Relaxed crystal structures

KBeF3 (P212121), relaxed in r2SCAN:
{"group": "P2_12_12_1", "cell": {"a": 4.465, "b": 5.44, "c": 11.956}, "sites": [["K", "4a", 0.2255, 0.1845, 0.3594], ["Be", "4a", 0.1609, 0.7974, 0.5711], ["F", "4a", 0.1889, 0.2832, 0.9558], ["F", "4a", 0.2321, 0.6142, 0.662], ["F", "4a", 0.2348, 0.064, 0.5938]]}

K2HfF6 (Cmcm), relaxed in r2SCAN:
{"group": "Cmcm", "cell": {"a": 6.564, "b": 11.454, "c": 6.823}, "sites": [["K", "8f", 0, 0.345, 0.0001], ["Hf", "4c", 0, 0.0521, 0.25], ["F", "8f", 0, 0.9005, 0.0478], ["F", "8g", 0.1896, 0.1988, 0.25], ["F", "8g", 0.2918, -0.0082, 0.25]]}

K3InF6 (P21/c), relaxed in r2SCAN:
{"group": "P2_1/n", "cell": {"a": 6.19, "b": 6.462, "c": 8.816, "beta": 90.53}, "sites": [["In", "2a", 0, 0, 0], ["K", "2d", 0, 0, 0.5], ["K", "4e", 0.5186, 0.944, 0.2469], ["F", "4e", 0.1108, 0.0517, 0.2204], ["F", "4e", 0.729, 0.1773, 0.0489], ["F", "4e", 0.1686, 0.264, 0.9315]]}

KNaF2 (Fd-3m), relaxed in r2SCAN:
{"group": "Fd-3m", "origin": 2, "cell": {"a": 9.922}, "sites": [["K", "16d", 0.5, 0.5, 0.5], ["Na", "16c", 0, 0, 0], ["F", "32e", 0.2389, 0.2389, 0.2389]]}

KAgF2 (Fd-3m), relaxed in r2SCAN:
{"group": "Fd-3m", "origin": 2, "cell": {"a": 10.199}, "sites": [["K", "16d", 0.5, 0.5, 0.5], ["Ag", "16c", 0, 0, 0], ["F", "32e", 0.2445, 0.2445, 0.2445]]}

KNaF2 (I41/amd), relaxed in r2SCAN:
{"group": "I4_1/amd", "origin": 1, "cell": {"a": 5.059, "c": 9.83}, "sites": [["Na", "4a", 0, 0, 0], ["K", "4b", 0, 0, 0.5], ["F", "8e", 0, 0, 0.2292]]}

KAgF2 (I41/amd), relaxed in r2SCAN:
{"group": "I4_1/amd", "origin": 1, "cell": {"a": 5.207, "c": 9.89}, "sites": [["Ag", "4a", 0, 0, 0], ["K", "4b", 0, 0, 0.5], ["F", "8e", 0, 0, 0.2336]]}

K2ZnF4 (Fd-3m), relaxed in r2SCAN:
{"group": "Fd-3m", "origin": 2, "cell": {"a": 9.907}, "sites": [["K", "16d", 0.5, 0.5, 0.5], ["Zn", "8a", 0.125, 0.125, 0.125], ["F", "32e", 0.2369, 0.2369, 0.2369]]}

K2BeF4 (Fd-3m), relaxed in r2SCAN:
{"group": "Fd-3m", "origin": 2, "cell": {"a": 9.335}, "sites": [["K", "16d", 0.5, 0.5, 0.5], ["Be", "8a", 0.125, 0.125, 0.125], ["F", "32e", 0.2226, 0.2226, 0.2226]]}

KLiF2 (I-42d), relaxed in r2SCAN:
{"group": "I-42d", "cell": {"a": 5.696, "c": 6.802}, "sites": [["Li", "4a", 0, 0, 0], ["K", "4b", 0, 0, 0.5], ["F", "8d", 0.1469, 0.25, 0.125]]}

KCuF2 (I41/amd), relaxed in r2SCAN:
{"group": "I4_1/amd", "origin": 1, "cell": {"a": 5.423, "c": 8.865}, "sites": [["Cu", "4a", 0, 0, 0], ["K", "4b", 0, 0, 0.5], ["F", "8e", 0, 0, 0.2085]]}
